Relaxed surfaces of RbAg2Se2 (P-3m1)

Miller indices refer to the conventional cell with roughly a = 4.4 Å, c = 8.3 Å. A slab's termination, or an adsorbate's site, needn't be the most stable one. Unless it was free, the lattice is the bulk crystal's, which may come from another functional.

A (01-11) slab (6 Ag, 3 Rb and 6 Se atoms), relaxed in r2SCAN:
15
Lattice="4.3724 0 0 -2.1862 9.0885 0 0 0 24.7601" pbc="T T F"
Se 0 6.45 8.726
Rb 2.186 9.02 8.679
Ag 2.186 5.141 9.035
Se 2.186 2.518 9.107
Ag 0 3.62 9.969
Ag 0 6.733 11.359
Se 2.186 7.979 12.19
Rb 2.186 1.578 12.38
Se 0 4.265 12.57
Ag 2.186 5.511 13.402
Ag 2.186 8.624 14.791
Se 2.186 0.638 15.653
Ag 0 7.103 15.725
Se 2.186 5.793 16.034
Rb 0 3.224 16.081

A (01-11) slab with CO2H added as an adsorbate (12 Ag, 1 C, 1 H, 2 O, 6 Rb and 12 Se atoms), relaxed in r2SCAN with the first 16 atoms held:
34
Lattice="8.7447 0 0 -2.1862 9.0885 0 0 0 24.7601" pbc="T T F"
Rb 2.186 9.02 7.429
Rb 6.559 9.02 7.429
Se 0 6.45 7.476
Se 4.372 6.45 7.476
Ag 2.186 5.141 7.785
Ag 6.559 5.141 7.785
Se 2.186 2.518 7.857
Se 6.559 2.518 7.857
Ag 0 3.62 8.719
Ag 4.372 3.62 8.719
Ag 0 6.733 10.109
Ag 4.372 6.733 10.109
Se 2.186 7.979 10.94
Se 6.559 7.979 10.94
Rb 2.186 1.578 11.13
Rb 6.559 1.578 11.13
Se 0.025 4.26 11.353
Se 4.35 4.272 11.365
Ag 6.575 5.421 12.204
Ag 2.15 5.503 12.344
Ag -1.985 8.261 13.523
Ag 2.072 8.468 13.461
Ag 4.399 6.575 13.849
Se 6.582 0.375 14.28
Se 2.194 0.567 14.49
Se 6.635 5.686 14.846
Ag 0.123 7.006 14.825
Se 2.285 5.689 15.058
Rb -0.003 3.06 15.232
Rb 4.447 3.073 15.193
C 6.337 0.482 16.213
H 3.461 7.778 16.229
O 6.586 1.516 16.795
O 3.691 8.508 16.844

A (01-11) slab with CO2H added as an adsorbate (12 Ag, 1 C, 1 H, 2 O, 6 Rb and 12 Se atoms), relaxed in r2SCAN with the first 16 atoms held:
34
Lattice="8.7447 0 0 -2.1862 9.0885 0 0 0 24.7601" pbc="T T F"
Rb 2.186 9.02 7.429
Rb 6.559 9.02 7.429
Se 0 6.45 7.476
Se 4.372 6.45 7.476
Ag 2.186 5.141 7.785
Ag 6.559 5.141 7.785
Se 2.186 2.518 7.857
Se 6.559 2.518 7.857
Ag 0 3.62 8.719
Ag 4.372 3.62 8.719
Ag 0 6.733 10.109
Ag 4.372 6.733 10.109
Se 2.186 7.979 10.94
Se 6.559 7.979 10.94
Rb 2.186 1.578 11.13
Rb 6.559 1.578 11.13
Se 0.013 4.279 11.354
Se 4.334 4.252 11.358
Ag 6.526 5.423 12.214
Ag 2.203 5.506 12.322
Ag 6.378 8.275 13.52
Ag 2.314 8.422 13.476
Ag -0.053 6.54 13.841
Se 2.177 0.367 14.292
Se 6.564 0.561 14.488
Ag 4.303 7.002 14.842
Rb 4.273 3.118 14.927
Se 6.495 5.63 14.871
Se 2.088 5.731 15.04
Rb 0.02 3 15.51
C 2.487 0.478 16.218
H 1.007 7.777 16.211
O 2.248 1.51 16.809
O 0.786 8.507 16.833

A (01-11) slab with CO2H added as an adsorbate (12 Ag, 1 C, 1 H, 2 O, 6 Rb and 12 Se atoms), relaxed in r2SCAN with the first 16 atoms held:
34
Lattice="8.7447 0 0 -2.1862 9.0885 0 0 0 24.7601" pbc="T T F"
Rb 2.186 9.02 7.429
Rb 6.559 9.02 7.429
Se 0 6.45 7.476
Se 4.372 6.45 7.476
Ag 2.186 5.141 7.785
Ag 6.559 5.141 7.785
Se 2.186 2.518 7.857
Se 6.559 2.518 7.857
Ag 0 3.62 8.719
Ag 4.372 3.62 8.719
Ag 0 6.733 10.109
Ag 4.372 6.733 10.109
Se 2.186 7.979 10.94
Se 6.559 7.979 10.94
Rb 2.186 1.578 11.13
Rb 6.559 1.578 11.13
Se -0.007 4.254 11.282
Se 4.38 4.27 11.259
Ag 2.193 5.435 12.085
Ag 6.557 5.51 12.128
Ag 6.546 8.618 13.522
Ag 2.182 8.29 13.57
Se 2.238 0.389 14.375
Se 6.499 0.447 14.388
Ag -0.184 6.88 14.495
Ag 4.509 6.935 14.481
Se 6.498 5.395 14.731
Se 2.188 5.773 14.662
Rb 0.146 2.996 15.24
Rb 4.421 2.682 16.595
O 1.91 2.853 17.464
O -0.295 2.8 17.91
C 0.907 2.79 18.237
H 1.137 2.718 19.324

A (01-11) slab (12 Ag, 6 Rb and 12 Se atoms), relaxed in r2SCAN with the first 16 atoms held:
30
Lattice="8.7447 0 0 -2.1862 9.0885 0 0 0 24.7601" pbc="T T F"
Rb 2.186 9.02 7.429
Rb 6.559 9.02 7.429
Se 0 6.45 7.476
Se 4.372 6.45 7.476
Ag 2.186 5.141 7.785
Ag 6.559 5.141 7.785
Se 2.186 2.518 7.857
Se 6.559 2.518 7.857
Ag 0 3.62 8.719
Ag 4.372 3.62 8.719
Ag 0 6.733 10.109
Ag 4.372 6.733 10.109
Se 2.186 7.979 10.94
Se 6.559 7.979 10.94
Rb 2.186 1.578 11.13
Rb 6.559 1.578 11.13
Se -0.001 4.263 11.313
Se 4.372 4.264 11.312
Ag 2.186 5.508 12.151
Ag 6.558 5.506 12.151
Ag 2.183 8.63 13.531
Ag 6.554 8.623 13.532
Se 2.182 0.634 14.403
Se 6.556 0.633 14.405
Ag -0.001 7.101 14.483
Ag 4.366 7.1 14.484
Rb -0.005 3.218 14.835
Rb 4.369 3.219 14.838
Se 2.182 5.783 14.779
Se 6.555 5.788 14.777
